Relaxed crystal structures

TlSi2P3 (P-4m2), relaxed in r2SCAN+rVV10:
{"group": "P-4m2", "cell": {"a": 3.583, "c": 9.707}, "sites": [["Tl", "1d", 0, 0, 0.5], ["Si", "2g", 0, 0.5, 0.1495], ["P", "1a", 0, 0, 0], ["P", "2f", 0.5, 0.5, 0.2836]]}

TlSi2P2 (C2/m), relaxed in r2SCAN+rVV10:
{"group": "C2/m", "cell": {"a": 12.515, "b": 3.514, "c": 10.322, "beta": 103.62}, "sites": [["Tl", "4i", 0.1229, 0, 0.4081], ["Si", "4i", 0.1527, 0, 0.8118], ["Si", "4i", 0.0965, 0, 0.0134], ["P", "4i", 0.6602, 0, 0.1475], ["P", "4i", 0.5958, 0, 0.68]]}

TlAlSi2P4 (P-42m), relaxed in r2SCAN+rVV10:
{"group": "P-42m", "cell": {"a": 5.316, "c": 7.696}, "sites": [["Tl", "1b", 0.5, 0.5, 0.5], ["Al", "1a", 0, 0, 0], ["Si", "2e", 0.5, 0, 0], ["P", "4n", 0.2481, 0.2481, 0.1766]]}

TlAlSi3P4 (Cm), relaxed in r2SCAN+rVV10:
{"group": "Cm", "cell": {"a": 14.084, "b": 3.598, "c": 7.582, "beta": 89.46}, "sites": [["Tl", "2a", 0.3597, 0, 0.5251], ["Al", "2a", 0.6114, 0, 0.3822], ["Si", "2a", -0.0025, 0, 0.0293], ["Si", "2a", 0.142, 0, 0.8541], ["Si", "2a", 0.2681, 0, 0.0553], ["P", "2a", 0.7594, 0, 0.2325], ["P", "2a", 0.0131, 0, 0.3244], ["P", "2a", 0.4157, 0, 0.9241], ["P", "2a", 0.6676, 0, 0.681]]}

TlAlSi3P4 (Cm), relaxed in r2SCAN+rVV10:
{"group": "Cm", "cell": {"a": 15.597, "b": 3.576, "c": 7.612, "beta": 94.9}, "sites": [["Tl", "2a", 0.2507, 0, 0.452], ["Al", "2a", 0.4794, 0, 0.3477], ["Si", "2a", 0.9221, 0, 0.9919], ["Si", "2a", 0.0707, 0, 0.031], ["Si", "2a", 0.5147, 0, 0.6691], ["P", "2a", 0.6119, 0, 0.1995], ["P", "2a", 0.885, 0, 0.2674], ["P", "2a", 0.3879, 0, 0.8141], ["P", "2a", 0.1026, 0, 0.7495]]}
